Relaxed surfaces of Zr4CN3 (R-3m)

Miller indices refer to the conventional cell with roughly a = 3.3 Å, c = 32.0 Å. A slab's termination, or an adsorbate's site, needn't be the most stable one. Unless it was free, the lattice is the bulk crystal's, which may come from another functional.

A (01-18) slab with O added as an adsorbate (C8N24OZr32), relaxed in RPBE with the first 32 atoms held:
65
Lattice="6.5763 0 0 0 13.1542 0 0 0 22.0309" pbc="T T F"
C 0 9.891 6.239
C 3.288 9.891 6.239
N 0 0.073 6.29
N 3.288 0.073 6.29
N 0 3.288 6.279
N 3.288 3.288 6.279
N 0 6.5 6.251
N 3.288 6.5 6.251
Zr 1.644 1.661 6.439
Zr 4.932 1.661 6.439
Zr 1.644 4.927 6.425
Zr 4.932 4.927 6.425
Zr 1.644 8.233 6.358
Zr 4.932 8.233 6.358
Zr 1.644 11.504 6.391
Zr 4.932 11.504 6.391
N 1.644 1.646 8.547
N 4.932 1.646 8.547
N 1.644 4.92 8.536
N 4.932 4.92 8.536
C 1.644 8.222 8.542
C 4.932 8.222 8.542
N 1.644 11.535 8.517
N 4.932 11.535 8.517
Zr 0 6.6 8.649
Zr 3.288 6.6 8.649
Zr 0 9.85 8.641
Zr 3.288 9.85 8.641
Zr 0 0.016 8.672
Zr 3.288 0.016 8.672
Zr 0 3.275 8.673
Zr 3.288 3.275 8.673
Zr 1.614 1.604 10.892
Zr 4.963 1.604 10.892
Zr 1.645 4.942 10.896
Zr 4.931 4.942 10.896
Zr 1.645 8.207 10.886
Zr 4.931 8.207 10.886
Zr 1.614 11.559 10.877
Zr 4.963 11.559 10.877
N 3.288 0 11.01
N 0 3.256 11.024
N 3.288 3.253 11.028
C 0 6.581 10.989
C 3.288 6.581 10.987
N 0 9.894 11.01
N 3.288 9.897 11.016
N 0 13.15 10.969
Zr 3.288 0.007 13.128
Zr 0 9.873 13.124
Zr 3.288 9.876 13.117
N 1.682 1.603 13.197
N 4.895 1.603 13.198
Zr 0 3.298 13.161
Zr 3.288 3.297 13.154
Zr 0 6.568 13.174
Zr 3.288 6.569 13.174
N 1.672 11.49 13.196
N 4.905 11.49 13.197
C 1.642 4.915 13.284
C 4.935 4.915 13.284
N 1.641 8.301 13.268
N 4.936 8.301 13.268
Zr 0 13.145 13.707
O 0.004 13.124 15.5

A (01-18) slab with O added as an adsorbate (C8N24OZr32), relaxed in RPBE with the first 32 atoms held:
65
Lattice="6.5763 0 0 0 13.1542 0 0 0 22.0309" pbc="T T F"
C 0 9.891 6.239
C 3.288 9.891 6.239
N 0 0.073 6.29
N 3.288 0.073 6.29
N 0 3.288 6.279
N 3.288 3.288 6.279
N 0 6.5 6.251
N 3.288 6.5 6.251
Zr 1.644 1.661 6.439
Zr 4.932 1.661 6.439
Zr 1.644 4.927 6.425
Zr 4.932 4.927 6.425
Zr 1.644 8.233 6.358
Zr 4.932 8.233 6.358
Zr 1.644 11.504 6.391
Zr 4.932 11.504 6.391
N 1.644 1.646 8.547
N 4.932 1.646 8.547
N 1.644 4.92 8.536
N 4.932 4.92 8.536
C 1.644 8.222 8.542
C 4.932 8.222 8.542
N 1.644 11.535 8.517
N 4.932 11.535 8.517
Zr 0 6.6 8.649
Zr 3.288 6.6 8.649
Zr 0 9.85 8.641
Zr 3.288 9.85 8.641
Zr 0 0.016 8.672
Zr 3.288 0.016 8.672
Zr 0 3.275 8.673
Zr 3.288 3.275 8.673
Zr 1.612 1.612 10.875
Zr 4.964 1.612 10.875
Zr 1.643 4.949 10.905
Zr 4.933 4.949 10.905
Zr 1.623 8.223 10.899
Zr 4.953 8.223 10.899
Zr 1.608 11.523 10.851
Zr 4.968 11.523 10.851
N 3.288 0.005 10.966
N 0 3.264 11.032
N 3.288 3.251 11.029
C 0 6.583 11.004
C 3.288 6.587 10.999
N 3.288 9.885 10.97
N 0 -0.001 11.062
N 0 9.89 11.055
N 1.805 11.519 13.022
N 4.772 11.519 13.022
Zr 3.288 9.877 13.077
Zr 3.288 13.146 13.065
Zr 0 3.276 13.161
Zr 3.288 3.299 13.152
Zr 0 6.58 13.192
Zr 3.288 6.57 13.18
N 1.634 1.547 13.257
N 4.943 1.547 13.257
C 1.646 4.91 13.297
C 4.931 4.91 13.297
N 1.633 8.329 13.3
N 4.944 8.329 13.3
Zr 0 9.981 13.376
Zr 0 13.011 13.389
O 0 11.516 14.788
